Relaxed structures: P-3m1 ZrTe2(0001) on Fm-3m TbAs(100)

6 cells of ZrTe2(0001) on 5 of TbAs(100), with [11-20] along [011]; the film is strained by +3.2% and −0.7% in the plane and −1.6% along its normal. The learned potential PET-MAD placed the film on the substrate, for up to three pairs of terminations. DFT then relaxed up to 6 Å on each side of the interface, with the rest of the substrate held and the rest of the film rigid, and the same atoms of each slab alone.

The interface (20 As, 20 Tb, 24 Te and 12 Zr atoms), relaxed in r2SCAN+rVV10:
76
Lattice="4.1182 0 0 0 20.5909 0 0 0 35.84" pbc="T T F"
As 4.117 0.005 6.819
As 4.117 4.123 6.819
As 4.117 8.241 6.819
As 4.117 12.359 6.819
As 4.117 16.477 6.819
Tb 2.056 2.065 6.959
Tb 2.056 6.183 6.959
Tb 2.056 10.301 6.959
Tb 2.056 14.42 6.959
Tb 2.056 18.538 6.959
Tb 0 0.003 9.752
As 2.056 2.062 9.781
Tb 0 4.122 9.752
As 2.056 6.181 9.781
Tb 0 8.24 9.752
As 2.056 10.299 9.781
Tb 0 12.358 9.752
As 2.056 14.417 9.781
Tb 0 16.476 9.752
As 2.056 18.535 9.781
As 0.002 12.355 12.64
As 4.116 0.002 12.679
Tb 2.056 2.062 12.696
As 4.115 4.122 12.679
Tb 2.057 6.184 12.691
As 0.002 8.239 12.661
Tb 2.062 10.298 12.677
Tb 2.06 14.413 12.677
As 0.002 16.472 12.659
Tb 2.059 18.53 12.689
Tb 0.02 8.265 15.548
Tb 4.113 12.356 15.52
Tb 0.022 16.446 15.541
As 2.076 2.062 15.605
Tb 4.105 4.146 15.565
As 2.036 6.207 15.583
As 2.081 10.314 15.554
As 2.067 14.393 15.555
As 2.044 18.503 15.576
Tb 4.103 20.564 15.566
Te 1.173 8.868 18.747
Te 3.27 12.393 18.711
Te 1.169 15.924 18.752
Te 3.297 5.398 18.858
Te 3.299 19.357 18.871
Te 1.199 2.065 18.994
Zr 3.241 7.756 20.526
Zr 1.2 11.229 20.463
Zr 3.246 14.742 20.479
Zr 1.219 18.205 20.611
Zr 3.267 1.009 20.749
Zr 1.234 4.367 20.694
Te 3.255 10.149 22.201
Te 1.191 13.58 22.18
Te 1.196 6.751 22.327
Te 3.27 17.003 22.285
Te 3.281 3.315 22.469
Te 1.213 20.419 22.453
Te 1.205 2.191 25.535
Te 3.264 5.623 25.535
Te 1.205 9.055 25.535
Te 3.264 12.487 25.535
Te 1.205 15.918 25.535
Te 3.264 19.35 25.535
Zr 3.261 1.063 27.276
Zr 1.202 4.495 27.276
Zr 3.261 7.927 27.276
Zr 1.202 11.359 27.276
Zr 3.261 14.79 27.276
Zr 1.202 18.222 27.276
Te 3.265 3.382 29.02
Te 1.206 6.814 29.02
Te 3.265 10.246 29.02
Te 1.206 13.678 29.02
Te 3.265 17.109 29.02
Te 1.206 20.541 29.02

The strained slab of P-3m1 ZrTe2(0001) alone (24 Te and 12 Zr atoms), relaxed in r2SCAN+rVV10:
36
Lattice="4.1182 0 0 0 20.5909 0 0 0 24" pbc="T T F"
Te 1.209 2.111 6.899
Te 3.27 5.541 6.895
Te 1.212 8.973 6.897
Te 3.27 12.407 6.894
Te 1.211 15.839 6.893
Te 3.271 19.271 6.896
Zr 3.266 0.98 8.644
Zr 1.209 4.412 8.639
Zr 3.269 7.842 8.64
Zr 1.213 11.275 8.637
Zr 3.268 14.708 8.636
Zr 1.209 18.138 8.636
Te 3.269 3.306 10.377
Te 1.211 6.736 10.378
Te 3.271 10.165 10.375
Te 1.21 13.6 10.372
Te 3.269 17.029 10.373
Te 1.209 20.461 10.377
Te 1.217 2.193 13.622
Te 3.276 5.625 13.622
Te 1.217 9.057 13.622
Te 3.276 12.489 13.622
Te 1.217 15.921 13.622
Te 3.276 19.352 13.622
Zr 3.274 1.065 15.364
Zr 1.214 4.497 15.364
Zr 3.274 7.929 15.364
Zr 1.214 11.361 15.364
Zr 3.274 14.793 15.364
Zr 1.214 18.225 15.364
Te 3.277 3.384 17.107
Te 1.218 6.816 17.107
Te 3.277 10.248 17.107
Te 1.218 13.68 17.107
Te 3.277 17.111 17.107
Te 1.218 20.543 17.107
